Relaxed surfaces of Y2CuO4 (Cmce)

Miller indices refer to the conventional cell with roughly a = 11.9 Å, b = 5.5 Å, c = 5.5 Å. A slab's termination, or an adsorbate's site, needn't be the most stable one. Unless it was free, the lattice is the bulk crystal's, which may come from another functional.

A (311) slab (6 Cu, 24 O and 12 Y atoms), relaxed in r2SCAN:
42
Lattice="7.7112 0 0 1.9248 8.2495 0 0 0 23.5516" pbc="T T F"
O 7.611 7.03 8.096
O 7.656 2.001 8.31
O 3.932 2.052 8.378
Cu 7.746 5.438 9.007
O 2.052 5.656 8.98
Y 9.422 8.076 8.957
Y 5.993 8.177 9.017
Cu 3.857 5.28 9.124
Y 1.909 2.572 9.176
Y 5.845 2.851 9.195
O 5.729 5.206 9.28
O 1.92 0.386 9.498
O 5.81 0.847 10.002
O 8.004 3.977 10.325
O 3.488 3.94 10.425
O 1.896 7.553 11.119
O 5.805 7.576 11.152
Y 1.9 5.351 11.461
Y 5.802 5.409 11.717
O 1.932 2.293 11.793
Cu 3.854 2.703 11.776
Cu 7.709 2.703 11.776
O 5.775 3.113 11.758
Y 3.83 8.247 11.835
Y 5.807 0.055 12.091
O 3.827 6.08 12.399
O 7.736 6.102 12.432
O 4.219 1.466 13.127
O 7.414 1.429 13.227
O 1.897 4.559 13.549
O 5.787 5.02 14.054
O 1.978 0.2 14.272
Cu 3.851 0.126 14.428
Y 1.862 2.555 14.357
Y 5.798 2.834 14.376
Y 3.639 5.479 14.534
Cu 9.598 8.217 14.545
Y 7.921 5.58 14.594
O 7.58 7.999 14.572
O 3.775 3.354 15.173
O 7.762 3.405 15.241
O 2.021 6.626 15.455

A (311) slab with OH added as an adsorbate (6 Cu, 1 H, 25 O and 12 Y atoms, net moment 0.3 μB), relaxed in r2SCAN with the first 27 atoms held:
44
Lattice="7.7112 0 0 1.9248 8.2495 0 0 0 23.5516" pbc="T T F"
O 7.611 7.03 6.846
O 7.656 2.001 7.06
O 3.932 2.052 7.128
O 2.052 5.656 7.73
Y 9.422 8.076 7.707
Cu 7.746 5.438 7.757
Y 5.993 8.177 7.767
Y 1.909 2.572 7.926
Y 5.845 2.851 7.945
Cu 3.857 5.28 7.874
O 5.729 5.206 8.03
O 1.92 0.386 8.248
O 5.81 0.847 8.752
O 8.004 3.977 9.075
O 3.488 3.94 9.175
O 1.896 7.553 9.869
O 5.805 7.576 9.902
Y 1.9 5.351 10.211
O 1.932 2.293 10.543
Cu 3.854 2.703 10.526
Cu 7.709 2.703 10.526
O 5.775 3.113 10.508
Y 5.802 5.409 10.467
Y 3.83 8.247 10.585
Y 5.807 0.055 10.841
O 3.827 6.08 11.149
O 7.736 6.102 11.182
O 4.18 1.426 11.94
O 7.414 1.452 11.962
O 1.902 4.618 12.337
O 5.807 4.891 12.653
O 1.909 0.279 12.961
Y 1.891 2.642 13.131
Y 5.801 2.807 13.143
Cu 7.699 0.026 13.224
Cu 3.842 0.083 13.234
Y 3.746 5.542 13.329
O 7.702 8.101 13.253
Y 7.845 5.621 13.367
O 3.8 3.403 13.967
O 7.759 3.435 14.018
O 2.026 6.737 14.149
O 5.569 6.877 14.432
H 5.473 7.26 15.311

A (311) slab (6 Cu, 24 O and 12 Y atoms), relaxed in HSE06+D4 with the first 27 atoms held:
42
Lattice="7.7112 0 0 1.9248 8.2495 0 0 0 23.5516" pbc="T T F"
O 7.611 7.03 6.846
O 7.656 2.001 7.06
O 3.932 2.052 7.128
O 2.052 5.656 7.73
Y 9.422 8.076 7.707
Cu 7.746 5.438 7.757
Y 5.993 8.177 7.767
Y 1.909 2.572 7.926
Y 5.845 2.851 7.945
Cu 3.857 5.28 7.874
O 5.729 5.206 8.03
O 1.92 0.386 8.248
O 5.81 0.847 8.752
O 8.004 3.977 9.075
O 3.488 3.94 9.175
O 1.896 7.553 9.869
O 5.805 7.576 9.902
Y 1.9 5.351 10.211
O 1.932 2.293 10.543
Cu 3.854 2.703 10.526
Cu 7.709 2.703 10.526
O 5.775 3.113 10.508
Y 5.802 5.409 10.467
Y 3.83 8.247 10.585
Y 5.807 0.055 10.841
O 3.827 6.08 11.149
O 7.736 6.102 11.182
O 4.25 1.443 11.858
O 7.403 1.414 11.964
O 1.891 4.546 12.262
O 5.782 5.027 12.781
O 1.989 0.222 12.995
Cu 3.858 0.133 13.149
Y 1.846 2.55 13.06
Y 5.799 2.846 13.065
Y 3.628 5.443 13.253
Y 7.924 5.57 13.317
O 7.561 7.951 13.314
Cu 9.591 8.202 13.281
O 3.77 3.327 13.856
O 7.754 3.397 13.933
O 2.032 6.589 14.154

A (311) slab with OH added as an adsorbate (6 Cu, 1 H, 25 O and 12 Y atoms), relaxed in HSE06+D4 with the first 27 atoms held:
44
Lattice="7.7112 0 0 1.9248 8.2495 0 0 0 23.5516" pbc="T T F"
O 7.611 7.03 6.846
O 7.656 2.001 7.06
O 3.932 2.052 7.128
O 2.052 5.656 7.73
Y 9.422 8.076 7.707
Cu 7.746 5.438 7.757
Y 5.993 8.177 7.767
Y 1.909 2.572 7.926
Y 5.845 2.851 7.945
Cu 3.857 5.28 7.874
O 5.729 5.206 8.03
O 1.92 0.386 8.248
O 5.81 0.847 8.752
O 8.004 3.977 9.075
O 3.488 3.94 9.175
O 1.896 7.553 9.869
O 5.805 7.576 9.902
Y 1.9 5.351 10.211
O 1.932 2.293 10.543
Cu 3.854 2.703 10.526
Cu 7.709 2.703 10.526
O 5.775 3.113 10.508
Y 5.802 5.409 10.467
Y 3.83 8.247 10.585
Y 5.807 0.055 10.841
O 3.827 6.08 11.149
O 7.736 6.102 11.182
O 4.184 1.404 11.932
O 7.401 1.436 11.953
O 1.902 4.608 12.304
O 5.809 4.899 12.638
O 1.915 0.281 12.951
Y 1.892 2.637 13.085
Y 5.803 2.816 13.091
Cu 7.689 0.017 13.199
Cu 3.839 0.076 13.207
O 7.68 8.08 13.239
Y 3.744 5.528 13.3
Y 7.861 5.602 13.331
O 3.8 3.391 13.906
O 7.762 3.424 13.958
O 2.027 6.717 14.096
O 5.522 6.894 14.402
H 5.352 7.275 15.267
